Relaxed structures: Fd-3m ZrMo2(100) on P42/mnm MgSb2O6(001)

4 cells of ZrMo2(100) on 5 of MgSb2O6(001), with [011] along [120]; the film is strained by −3.1% and −3.1% in the plane and +2.9% along its normal. The learned potential PET-MAD placed the film on the substrate, for up to three pairs of terminations. DFT then relaxed up to 6 Å on each side of the interface, with the rest of the substrate held and the rest of the film rigid, and the same atoms of each slab alone.

The interface (20 Mg, 56 Mo, 120 O, 40 Sb and 28 Zr atoms), relaxed in r2SCAN+rVV10:
264
Lattice="4.6503 9.3006 0 -9.3006 4.6503 0 0 0 44.8" pbc="T T F"
O -5.927 3.37 6.652
O -1.277 3.37 6.652
O -8.02 5.928 6.656
O -3.37 5.928 6.656
O 1.28 5.928 6.656
O -5.927 8.02 6.652
O -1.277 8.02 6.652
O 3.373 8.02 6.652
O -3.37 10.578 6.656
O 1.28 10.578 6.656
Sb 0 0 7.092
Sb -4.65 4.65 7.092
Sb 0 4.65 7.092
Sb -4.65 9.3 7.092
Sb 0 9.3 7.092
Mg -2.326 2.324 8.266
Mg -6.976 6.974 8.266
Mg -2.326 6.974 8.266
Mg 2.325 6.974 8.266
Mg -2.326 11.624 8.266
O -0.915 0.913 8.568
O -3.736 3.735 8.568
O 0.914 3.735 8.568
O -5.565 5.564 8.568
O -0.915 5.564 8.568
O -3.736 8.385 8.568
O 0.914 8.385 8.568
O -5.565 10.214 8.568
O -0.915 10.214 8.568
O -3.736 13.035 8.568
O -6.056 3.246 10.064
O -1.405 3.246 10.064
Sb -9.299 4.649 10.104
Sb -4.649 4.649 10.104
Sb 0.001 4.649 10.104
O -7.896 6.054 10.065
O -3.246 6.054 10.065
O 1.405 6.054 10.065
O -6.056 7.896 10.064
O -1.405 7.896 10.064
O 3.245 7.897 10.064
Sb -4.649 9.299 10.104
Sb 0.001 9.299 10.104
O -3.246 10.704 10.065
O 1.405 10.704 10.065
O -0.921 0.924 11.569
Sb -2.325 2.325 11.563
O -3.727 3.727 11.57
O 0.923 3.727 11.57
O -5.572 5.574 11.569
O -0.921 5.574 11.569
Sb -6.975 6.975 11.563
Sb -2.325 6.975 11.563
Sb 2.326 6.975 11.563
O -3.727 8.378 11.57
O 0.923 8.378 11.57
O -5.572 10.225 11.569
O -0.921 10.225 11.569
Sb -2.325 11.625 11.563
O -3.727 13.028 11.57
Mg 0 0 13.132
O -6.087 3.213 13.132
O -1.437 3.213 13.132
Mg -4.65 4.65 13.132
Mg 0 4.65 13.132
O -7.864 6.087 13.132
O -3.213 6.087 13.132
O 1.437 6.087 13.132
O -6.087 7.864 13.132
O -1.437 7.864 13.132
O 3.213 7.864 13.132
Mg -4.65 9.301 13.132
Mg 0 9.301 13.132
O -3.213 10.737 13.132
O 1.437 10.737 13.132
O -0.921 0.921 14.717
Sb -2.325 2.325 14.682
O -3.729 3.729 14.717
O 0.921 3.729 14.717
O -5.571 5.571 14.717
O -0.921 5.571 14.717
Sb -6.975 6.975 14.682
Sb -2.325 6.975 14.682
Sb 2.325 6.975 14.682
O -3.729 8.38 14.717
O 0.921 8.38 14.717
O -5.571 10.221 14.717
O -0.921 10.221 14.717
Sb -2.325 11.626 14.682
O -3.729 13.03 14.717
Sb 0 0 16.209
O -6.055 3.246 16.174
O -1.404 3.246 16.174
Sb -4.65 4.65 16.209
Sb 0 4.65 16.209
O -7.896 6.055 16.174
O -3.246 6.055 16.174
O 1.404 6.055 16.174
O -6.055 7.896 16.174
O -1.404 7.896 16.174
O 3.246 7.896 16.174
Sb -4.65 9.301 16.209
Sb 0 9.301 16.209
O -3.246 10.705 16.174
O 1.404 10.705 16.174
O -0.888 0.888 17.759
Mg -2.325 2.325 17.759
O -3.762 3.762 17.759
O 0.888 3.762 17.759
O -5.539 5.539 17.759
O -0.888 5.539 17.759
Mg -6.975 6.975 17.759
Mg -2.325 6.975 17.759
Mg 2.325 6.975 17.759
O -3.762 8.412 17.759
O 0.888 8.412 17.759
O -5.539 10.189 17.759
O -0.888 10.189 17.759
Mg -2.325 11.626 17.759
O -3.762 13.063 17.759
Sb -0.01 0.012 19.316
O -6.043 3.238 19.341
Sb -4.655 4.641 19.311
Sb -0.006 4.634 19.312
O -3.265 6.05 19.321
O 1.42 6.026 19.349
O -1.405 7.908 19.325
O 3.259 7.897 19.344
Sb -4.65 9.296 19.292
Sb 0.018 9.322 19.279
O -3.252 10.704 19.334
O -1.402 3.23 19.413
O -7.91 6.067 19.373
O -6.059 7.906 19.367
O 1.409 10.722 19.404
O 0.931 8.319 20.717
O -0.922 0.913 20.848
O -3.717 3.755 20.836
O 0.94 3.758 20.823
O -5.587 5.592 20.802
O -0.931 5.558 20.805
Sb -2.337 6.957 20.781
Sb 2.344 6.966 20.827
O -3.729 8.393 20.803
O -5.541 10.245 20.783
O -0.947 10.197 20.778
Sb -2.322 11.615 20.806
O -3.721 13.031 20.809
Sb -6.987 6.993 20.861
Sb -2.315 2.336 20.971
Mg -0.002 9.129 22.196
O -6.118 3.31 22.306
O -1.393 7.775 22.281
Mg -4.688 9.361 22.332
Mg -9.28 4.649 22.408
Mg -4.623 4.689 22.398
Mg 0.044 4.719 22.411
O 1.521 6.071 22.405
O -7.974 6.196 22.436
O -3.279 6.153 22.352
O 3.232 7.888 22.375
O 1.359 10.623 22.375
O -3.128 10.731 22.41
O -1.368 3.195 22.512
O -6.124 7.917 22.453
O -5.741 5.491 23.918
Sb -2.44 7.145 23.897
Sb -2.443 11.95 23.916
Sb 2.571 6.856 24.006
Sb -7.079 7.062 24.013
O -5.205 10.31 23.986
O -3.608 3.793 24.094
O 0.236 8.714 24.062
O -3.903 13.254 24.172
O 0.546 3.948 24.263
O -1.34 5.549 24.349
Sb 0.57 10.911 24.321
Zr -1.478 3.374 24.598
O -4.756 7.987 25.289
O -0.508 1.718 25.445
Zr -4.917 4.657 25.47
Zr -4.059 9.899 25.714
Zr 0.698 7.897 25.794
O -2.081 9.499 25.811
Mo 0.976 4.762 26.218
Mo -4.059 12.892 26.345
Mo 3.199 9.454 26.4
Mo -1.541 11.496 26.434
Mo -1.631 5.885 26.537
Mo -6.364 8.225 26.637
Mo -3.82 6.934 26.767
Mo 0.923 10.656 26.922
Zr 0.705 1.816 27.261
Zr 3.072 6.517 27.639
Zr -1.644 8.763 27.699
Zr -3.678 4.058 27.903
Mo -6.76 4.078 28.325
Mo -0.877 4.149 28.446
Mo -5.651 6.395 28.481
Mo 0.169 6.416 28.493
Mo -3.32 11.172 28.521
Mo -1.999 1.788 28.639
Mo -4.515 8.813 28.624
Mo 1.37 8.766 28.614
Zr 4.306 8.8 29.445
Zr 1.905 4.125 29.459
Zr -2.697 6.426 29.605
Zr -0.424 11.1 29.584
Mo -7.347 5.85 30.442
Mo -0.339 2.389 30.49
Mo -5.072 4.71 30.52
Mo 1.92 7.041 30.489
Mo -2.73 9.368 30.539
Mo -5.056 10.538 30.518
Mo -2.678 3.546 30.589
Mo -0.398 8.186 30.558
Zr -0.39 5.291 31.497
Zr -5.04 7.616 31.497
Zr 1.935 9.941 31.497
Zr -2.715 12.267 31.497
Mo 0.192 0.64 32.473
Mo -4.458 2.965 32.473
Mo 1.355 2.966 32.473
Mo -3.295 5.291 32.473
Mo 2.517 5.29 32.473
Mo -2.133 7.615 32.473
Mo 3.68 7.616 32.473
Mo -0.97 9.941 32.473
Zr -1.554 2.966 33.439
Zr -6.205 5.291 33.439
Zr 0.771 7.616 33.439
Zr -3.879 9.941 33.439
Mo 0.77 4.708 34.421
Mo -1.555 5.872 34.418
Mo -3.88 7.033 34.421
Mo -6.205 8.197 34.418
Mo 3.096 9.358 34.421
Mo 0.77 10.522 34.418
Mo -1.555 11.684 34.421
Mo -3.88 12.847 34.418
Zr 0.767 1.804 35.372
Zr -3.883 4.129 35.372
Zr 3.092 6.454 35.372
Zr -1.558 8.779 35.372
Mo -2.135 1.802 36.369
Mo -6.785 4.127 36.369
Mo -0.977 4.122 36.366
Mo -5.627 6.447 36.366
Mo 0.19 6.452 36.369
Mo -4.46 8.778 36.369
Mo 1.348 8.772 36.366
Mo -3.302 11.097 36.366
Zr 1.929 4.129 37.299
Zr -2.721 6.454 37.299
Zr 4.254 8.779 37.299
Zr -0.396 11.104 37.299
Mo -0.236 2.308 38.189
Mo -2.86 3.616 38.162
Mo -4.886 4.633 38.189
Mo -7.51 5.941 38.162
Mo 2.089 6.958 38.189
Mo -0.535 8.266 38.162
Mo -2.561 9.283 38.189
Mo -5.185 10.591 38.162

The strained slab of Fd-3m ZrMo2(100) alone (56 Mo and 28 Zr atoms), relaxed in r2SCAN+rVV10:
84
Lattice="4.6503 9.3006 0 -9.3006 4.6503 0 0 0 25.6" pbc="T T F"
Zr -1.557 2.984 6.616
Zr -6.168 5.386 6.623
Zr 0.794 7.69 6.615
Zr -3.876 9.973 6.608
Mo 0.802 4.723 7.363
Mo -1.584 5.913 7.362
Mo -3.796 7.044 7.373
Mo -6.265 8.274 7.373
Mo 3.169 9.356 7.371
Mo 0.703 10.586 7.372
Mo -1.518 11.699 7.364
Mo -3.912 12.894 7.365
Zr 0.772 1.825 8.392
Zr -3.881 4.153 8.393
Zr 3.093 6.479 8.389
Zr -1.553 8.802 8.389
Mo -2.143 1.812 9.321
Mo -0.978 4.144 9.34
Mo -6.786 4.153 9.334
Mo -5.621 6.482 9.333
Mo 0.186 6.471 9.332
Mo -4.47 8.787 9.315
Mo 1.353 8.807 9.328
Mo -3.3 11.126 9.336
Zr 1.927 4.146 10.283
Zr -2.72 6.47 10.283
Zr 4.256 8.795 10.283
Zr -0.397 11.122 10.283
Mo -0.402 2.4 11.286
Mo -2.718 3.558 11.285
Mo -5.052 4.722 11.287
Mo -7.372 5.882 11.286
Mo 1.922 7.047 11.284
Mo -0.396 8.206 11.283
Mo -2.727 9.377 11.282
Mo -5.043 10.535 11.281
Zr -0.401 5.301 12.261
Zr -5.051 7.626 12.261
Zr 1.924 9.951 12.261
Zr -2.726 12.276 12.261
Mo 0.181 0.649 13.237
Mo -4.469 2.974 13.237
Mo 1.345 2.975 13.238
Mo -3.306 5.3 13.238
Mo 2.506 5.3 13.237
Mo -2.144 7.625 13.237
Mo 3.67 7.625 13.238
Mo -0.981 9.951 13.238
Zr -1.565 2.975 14.203
Zr -6.215 5.3 14.203
Zr 0.76 7.625 14.203
Zr -3.89 9.95 14.203
Mo 0.76 4.718 15.185
Mo -1.565 5.881 15.183
Mo -3.89 7.043 15.185
Mo -6.216 8.207 15.183
Mo 3.085 9.368 15.185
Mo 0.76 10.532 15.183
Mo -1.565 11.693 15.185
Mo -3.89 12.857 15.183
Zr 0.757 1.813 16.136
Zr -3.894 4.138 16.136
Zr 3.082 6.463 16.136
Zr -1.568 8.788 16.136
Mo -2.146 1.812 17.133
Mo -6.796 4.137 17.133
Mo -0.987 4.131 17.13
Mo -5.638 6.456 17.13
Mo 0.18 6.462 17.133
Mo -4.471 8.787 17.133
Mo 1.338 8.781 17.13
Mo -3.313 11.107 17.13
Zr 1.919 4.138 18.064
Zr -2.732 6.463 18.064
Zr 4.244 8.789 18.064
Zr -0.407 11.114 18.064
Mo -2.87 3.625 18.926
Mo -7.521 5.95 18.926
Mo -0.545 8.276 18.926
Mo -5.196 10.601 18.926
Mo -0.246 2.317 18.953
Mo -4.897 4.642 18.953
Mo 2.079 6.968 18.953
Mo -2.572 9.293 18.953

The interface (20 Mg, 56 Mo, 120 O, 40 Sb and 28 Zr atoms), relaxed in r2SCAN+rVV10:
264
Lattice="4.6503 9.3006 0 -9.3006 4.6503 0 0 0 46.08" pbc="T T F"
O -5.927 3.37 7.134
O -1.277 3.37 7.134
O -8.02 5.928 7.138
O -3.37 5.928 7.138
O 1.28 5.928 7.138
O -5.927 8.02 7.134
O -1.277 8.02 7.134
O 3.373 8.02 7.134
O -3.37 10.578 7.138
O 1.28 10.578 7.138
Sb 0 0 7.574
Sb -4.65 4.65 7.574
Sb 0 4.65 7.574
Sb -4.65 9.3 7.574
Sb 0 9.3 7.574
Mg -2.326 2.324 8.748
Mg -6.976 6.974 8.748
Mg -2.326 6.974 8.748
Mg 2.325 6.974 8.748
Mg -2.326 11.624 8.748
O -0.915 0.913 9.05
O -3.736 3.735 9.05
O 0.914 3.735 9.05
O -5.565 5.564 9.05
O -0.915 5.564 9.05
O -3.736 8.385 9.05
O 0.914 8.385 9.05
O -5.565 10.214 9.05
O -0.915 10.214 9.05
O -3.736 13.035 9.05
O -6.056 3.246 10.546
O -1.405 3.246 10.546
O -7.896 6.054 10.547
O -3.246 6.054 10.547
O 1.405 6.054 10.547
O -6.056 7.896 10.546
O -1.405 7.896 10.546
O 3.245 7.897 10.546
O -3.246 10.704 10.547
O 1.405 10.704 10.547
Sb -9.299 4.649 10.586
Sb -4.649 4.649 10.586
Sb 0.001 4.649 10.586
Sb -4.649 9.299 10.586
Sb 0.001 9.299 10.586
Sb -2.325 2.325 12.045
Sb -6.975 6.975 12.045
Sb -2.325 6.975 12.045
Sb 2.326 6.975 12.045
Sb -2.325 11.625 12.045
O -0.921 0.924 12.051
O -3.727 3.727 12.052
O 0.923 3.727 12.052
O -5.572 5.574 12.051
O -0.921 5.574 12.051
O -3.727 8.378 12.052
O 0.923 8.378 12.052
O -5.572 10.225 12.051
O -0.921 10.225 12.051
O -3.727 13.028 12.052
Mg 0 0 13.614
O -6.087 3.213 13.614
O -1.437 3.213 13.614
Mg -4.65 4.65 13.614
Mg 0 4.65 13.614
O -7.864 6.087 13.614
O -3.213 6.087 13.614
O 1.437 6.087 13.614
O -6.087 7.864 13.614
O -1.437 7.864 13.614
O 3.213 7.864 13.614
Mg -4.65 9.301 13.614
Mg 0 9.301 13.614
O -3.213 10.737 13.614
O 1.437 10.737 13.614
O -0.921 0.921 15.199
Sb -2.325 2.325 15.164
O -3.729 3.729 15.199
O 0.921 3.729 15.199
O -5.571 5.571 15.199
O -0.921 5.571 15.199
Sb -6.975 6.975 15.164
Sb -2.325 6.975 15.164
Sb 2.325 6.975 15.164
O -3.729 8.38 15.199
O 0.921 8.38 15.199
O -5.571 10.221 15.199
O -0.921 10.221 15.199
Sb -2.325 11.626 15.164
O -3.729 13.03 15.199
Sb 0 0 16.691
O -6.055 3.246 16.655
O -1.404 3.246 16.655
Sb -4.65 4.65 16.691
Sb 0 4.65 16.691
O -7.896 6.055 16.655
O -3.246 6.055 16.655
O 1.404 6.055 16.655
O -6.055 7.896 16.655
O -1.404 7.896 16.655
O 3.246 7.896 16.655
Sb -4.65 9.301 16.691
Sb 0 9.301 16.691
O -3.246 10.705 16.655
O 1.404 10.705 16.655
O -0.888 0.888 18.241
Mg -2.325 2.325 18.241
O -3.762 3.762 18.241
O 0.888 3.762 18.241
O -5.539 5.539 18.241
O -0.888 5.539 18.241
Mg -6.975 6.975 18.241
Mg -2.325 6.975 18.241
Mg 2.325 6.975 18.241
O -3.762 8.412 18.241
O 0.888 8.412 18.241
O -5.539 10.189 18.241
O -0.888 10.189 18.241
Mg -2.325 11.626 18.241
O -3.762 13.063 18.241
O -1.385 3.21 19.819
O -6.045 3.269 19.803
Sb -0.014 4.638 19.802
Sb -4.638 4.671 19.779
O -7.898 6.04 19.835
O 1.387 6.052 19.816
O -6.047 7.903 19.835
O -1.395 7.889 19.846
O 3.23 7.919 19.816
Sb -4.639 9.303 19.787
Sb -0.003 9.287 19.783
Sb 4.645 9.297 19.788
O -3.244 10.723 19.817
O 1.411 10.683 19.826
O -3.258 6.091 19.851
O -3.685 3.746 21.244
O -0.903 0.903 21.326
Sb -2.324 2.299 21.302
O 0.911 3.706 21.308
O -5.571 5.585 21.289
O -0.931 5.554 21.3
Sb -6.981 6.973 21.306
Sb 2.294 6.987 21.281
O 0.921 8.413 21.309
O -3.678 8.454 21.308
O -0.918 10.229 21.261
O -5.544 10.284 21.256
Sb -2.3 11.64 21.279
O -3.722 13.029 21.304
Sb -2.312 6.989 21.362
O -5.954 3.267 22.725
O -1.446 3.228 22.784
Mg -4.525 4.677 22.813
O 1.448 6.03 22.797
O -6.028 7.94 22.777
O 3.177 7.887 22.828
Mg -4.622 9.456 22.846
O -3.266 6.208 22.895
O -1.303 7.796 22.909
Mg -0.094 9.396 22.89
O -3.068 10.771 22.912
O 1.396 10.792 22.921
Mg -4.632 13.879 22.892
Mg -0.042 4.656 22.986
O -7.804 6.079 22.971
Sb -2.474 2.647 24.432
Sb 2.439 6.813 24.374
Sb -6.883 7.214 24.407
Sb -2.01 11.726 24.419
O -5.42 10.186 24.504
O 0.969 3.83 24.608
O -3.979 3.947 24.6
O -1.261 5.228 24.596
Sb -2.178 6.955 24.589
O -0.829 10.082 24.725
O -4.974 12.711 25.231
O -0.228 7.383 25.756
O 2.029 10.023 25.767
O -6.12 4.651 25.939
O -3.596 9.289 25.933
Mo -4.415 11.038 26.279
Mo -1.538 4.423 26.483
Mo -4.188 5.041 26.504
Mo 0.425 9.068 26.453
Mo 0.459 3.41 26.602
Mo 2.931 8.263 26.715
Mo -1.881 10.029 26.766
Mo -6.57 6.402 26.885
Zr 0.449 6.267 27.454
Zr -4.238 8.151 27.492
Zr -1.889 1.594 27.573
Zr -6.652 3.57 27.605
Mo -5.923 10.716 28.42
Mo -3.652 3.748 28.494
Mo -2.455 6.018 28.481
Mo -7.127 8.432 28.526
Mo -8.336 6.091 28.573
Mo -1.343 8.393 28.583
Mo -0.141 10.723 28.59
Mo -4.827 13.047 28.581
Zr -0.728 3.827 29.528
Zr -5.402 5.982 29.546
Zr 1.587 8.443 29.485
Zr -3.125 10.63 29.541
Mo -0.744 0.888 30.532
Mo -3.08 2.018 30.504
Mo -7.753 4.28 30.527
Mo 1.6 5.507 30.46
Mo -0.727 6.667 30.49
Mo -3.098 7.754 30.524
Mo -5.399 8.944 30.477
Mo -5.431 3.127 30.552
Zr -3.075 4.897 31.488
Zr -7.717 7.238 31.481
Zr -0.75 9.534 31.496
Zr -5.417 11.867 31.477
Mo -1.34 2.57 32.473
Mo -5.99 4.895 32.473
Mo -0.178 4.895 32.473
Mo -4.828 7.22 32.473
Mo 0.985 7.221 32.473
Mo -3.665 9.546 32.473
Mo 2.147 9.545 32.473
Mo -2.503 11.87 32.473
Zr -4.247 2.571 33.448
Zr -8.897 4.896 33.448
Zr -1.922 7.221 33.448
Zr -6.572 9.546 33.448
Mo 0.401 3.152 34.418
Mo -1.917 4.31 34.416
Mo -4.249 5.478 34.418
Mo -6.567 6.635 34.416
Mo 2.726 7.803 34.418
Mo 0.408 8.96 34.416
Mo -1.924 10.128 34.418
Mo -4.242 11.286 34.416
Zr -1.925 1.407 35.392
Zr -6.575 3.732 35.392
Zr 0.4 6.057 35.392
Zr -4.25 8.382 35.392
Mo -3.67 3.729 36.341
Mo -8.32 6.054 36.341
Mo -2.506 6.057 36.343
Mo -7.156 8.382 36.343
Mo -1.345 8.38 36.341
Mo -5.995 10.705 36.341
Mo -0.181 10.707 36.343
Mo -4.831 13.032 36.343
Zr -0.763 3.729 37.295
Zr -5.413 6.054 37.295
Zr 1.562 8.379 37.295
Zr -3.088 10.704 37.295
Mo -0.835 0.857 38.273
Mo -3.036 1.958 38.267
Mo -5.486 3.182 38.273
Mo -7.686 4.283 38.267
Mo 1.49 5.507 38.273
Mo -0.711 6.608 38.267
Mo -3.16 7.832 38.273
Mo -5.361 8.933 38.267
Zr -3.094 4.889 39.046
Zr -7.744 7.214 39.046
Zr -0.769 9.539 39.046
Zr -5.419 11.864 39.046

The strained slab of Fd-3m ZrMo2(100) alone (56 Mo and 28 Zr atoms), relaxed in r2SCAN+rVV10:
84
Lattice="4.6503 9.3006 0 -9.3006 4.6503 0 0 0 25.6" pbc="T T F"
Mo 0.298 3.271 6.615
Mo -1.664 4.25 6.589
Mo -4.352 5.596 6.615
Mo -6.314 6.575 6.589
Mo 2.623 7.921 6.615
Mo 0.661 8.9 6.589
Mo -2.027 10.246 6.615
Mo -3.989 11.225 6.589
Zr -1.848 1.436 7.482
Zr -6.498 3.761 7.482
Zr 0.477 6.087 7.482
Zr -4.173 8.412 7.482
Mo -3.599 3.739 8.408
Mo -8.249 6.064 8.408
Mo -2.416 6.104 8.408
Mo -7.066 8.43 8.408
Mo -1.274 8.389 8.408
Mo -5.924 10.714 8.408
Mo -0.091 10.755 8.408
Mo -4.741 13.08 8.408
Zr -0.683 3.759 9.443
Zr -5.334 6.085 9.443
Zr 1.642 8.41 9.443
Zr -3.008 10.735 9.443
Mo -0.687 0.855 10.394
Mo -3.007 2.015 10.392
Mo -5.337 3.18 10.394
Mo -7.657 4.34 10.392
Mo 1.638 5.505 10.394
Mo -0.682 6.665 10.392
Mo -3.012 7.83 10.394
Mo -5.332 8.99 10.392
Zr -3.009 4.922 11.38
Zr -7.659 7.247 11.38
Zr -0.684 9.572 11.38
Zr -5.334 11.897 11.38
Mo -1.265 2.597 12.367
Mo -5.915 4.922 12.367
Mo -0.103 4.921 12.366
Mo -4.754 7.247 12.366
Mo 1.06 7.247 12.367
Mo -3.59 9.572 12.367
Mo 2.222 9.572 12.366
Mo -2.429 11.897 12.366
Zr -4.172 2.597 13.341
Zr -8.823 4.922 13.341
Zr -1.847 7.247 13.341
Zr -6.498 9.572 13.341
Mo 0.475 3.179 14.311
Mo -1.842 4.337 14.309
Mo -4.175 5.504 14.311
Mo -6.493 6.662 14.309
Mo 2.801 7.829 14.311
Mo 0.483 8.987 14.309
Mo -1.85 10.154 14.311
Mo -4.167 11.312 14.309
Zr -1.85 1.433 15.285
Zr -6.501 3.758 15.285
Zr 0.475 6.083 15.285
Zr -4.176 8.409 15.285
Mo -3.595 3.756 16.234
Mo -8.245 6.081 16.234
Mo -2.432 6.084 16.236
Mo -7.082 8.409 16.236
Mo -1.27 8.406 16.234
Mo -5.92 10.731 16.234
Mo -0.106 10.734 16.236
Mo -4.757 13.059 16.236
Zr -0.688 3.755 17.188
Zr -5.339 6.08 17.188
Zr 1.637 8.405 17.188
Zr -3.013 10.731 17.188
Mo -0.761 0.884 18.166
Mo -2.961 1.984 18.16
Mo -5.411 3.209 18.166
Mo -7.611 4.309 18.16
Mo 1.565 5.534 18.166
Mo -0.636 6.635 18.16
Mo -3.086 7.859 18.166
Mo -5.286 8.96 18.16
Zr -3.019 4.916 18.939
Zr -7.67 7.241 18.939
Zr -0.694 9.566 18.939
Zr -5.344 11.891 18.939
